Relaxed surfaces of BiGaS3 (P-3m1)

Miller indices refer to the conventional cell with roughly a = 3.8 Å, c = 18.9 Å. A slab's termination, or an adsorbate's site, needn't be the most stable one. Unless it was free, the lattice is the bulk crystal's, which may come from another functional.

A (0001) slab (2 Bi, 2 Ga and 6 S atoms), relaxed in r2SCAN+rVV10:
10
Lattice="3.8468 0 0 -1.9234 3.3314 0 0 0 30.5163" pbc="T T F"
S 0 2.221 7.23
Bi 0 0 8.758
S 1.923 1.11 10.614
Ga 1.923 1.11 12.8
S 0 2.221 13.709
S 1.923 1.11 16.807
Ga 0 2.221 17.716
S 0 2.221 19.902
Bi 0 0 21.758
S 1.923 1.11 23.286

A (0001) slab (2 Bi, 2 Ga and 6 S atoms), relaxed in r2SCAN+rVV10:
10
Lattice="3.8468 0 0 -1.9234 3.3314 0 0 0 30.3012" pbc="T T F"
S 1.923 1.11 7.226
Ga 0 2.221 8.143
S 0 2.221 10.331
Bi 0 0 12.185
S 1.923 1.11 13.715
S 0 2.221 16.586
Bi 0 0 18.116
S 1.923 1.11 19.971
Ga 1.923 1.11 22.158
S 0 2.221 23.075

A (0001) slab (4 Bi, 4 Ga and 12 S atoms), relaxed in r2SCAN+rVV10 with the first 10 atoms held:
20
Lattice="3.8468 0 0 -1.9234 3.3314 0 0 0 49.2352" pbc="T T F"
S 0 2.221 16.589
Bi 0 0 18.119
S 1.923 1.11 19.973
Ga 1.923 1.11 22.16
S 0 2.221 23.071
S 1.923 1.11 26.164
Ga 0 2.221 27.075
S 0 2.221 29.262
Bi 0 0 31.116
S 1.923 1.11 32.646
S 1.923 1.11 7.226
Ga 0 2.221 8.143
S 0 2.221 10.331
Bi 0 0 12.185
S 1.923 1.11 13.715
S 0 2.221 35.52
Bi 0 0 37.05
S 1.923 1.11 38.905
Ga 1.923 1.11 41.092
S 0 2.221 42.009

A (0001) slab (4 Bi, 4 Ga and 12 S atoms), relaxed in r2SCAN+rVV10 with the first 10 atoms held:
20
Lattice="3.8468 0 0 -1.9234 3.3314 0 0 0 49.4503" pbc="T T F"
S 1.923 1.11 16.805
Ga 0 2.221 17.716
S 0 2.221 19.902
Bi 0 0 21.757
S 1.923 1.11 23.286
S 0 2.221 26.164
Bi 0 0 27.693
S 1.923 1.11 29.548
Ga 1.923 1.11 31.735
S 0 2.221 32.646
S 0 2.221 7.23
Bi 0 0 8.758
S 1.923 1.11 10.614
Ga 1.923 1.11 12.8
S 0 2.221 13.709
S 1.923 1.11 35.741
Ga 0 2.221 36.65
S 0 2.221 38.836
Bi 0 0 40.693
S 1.923 1.11 42.22
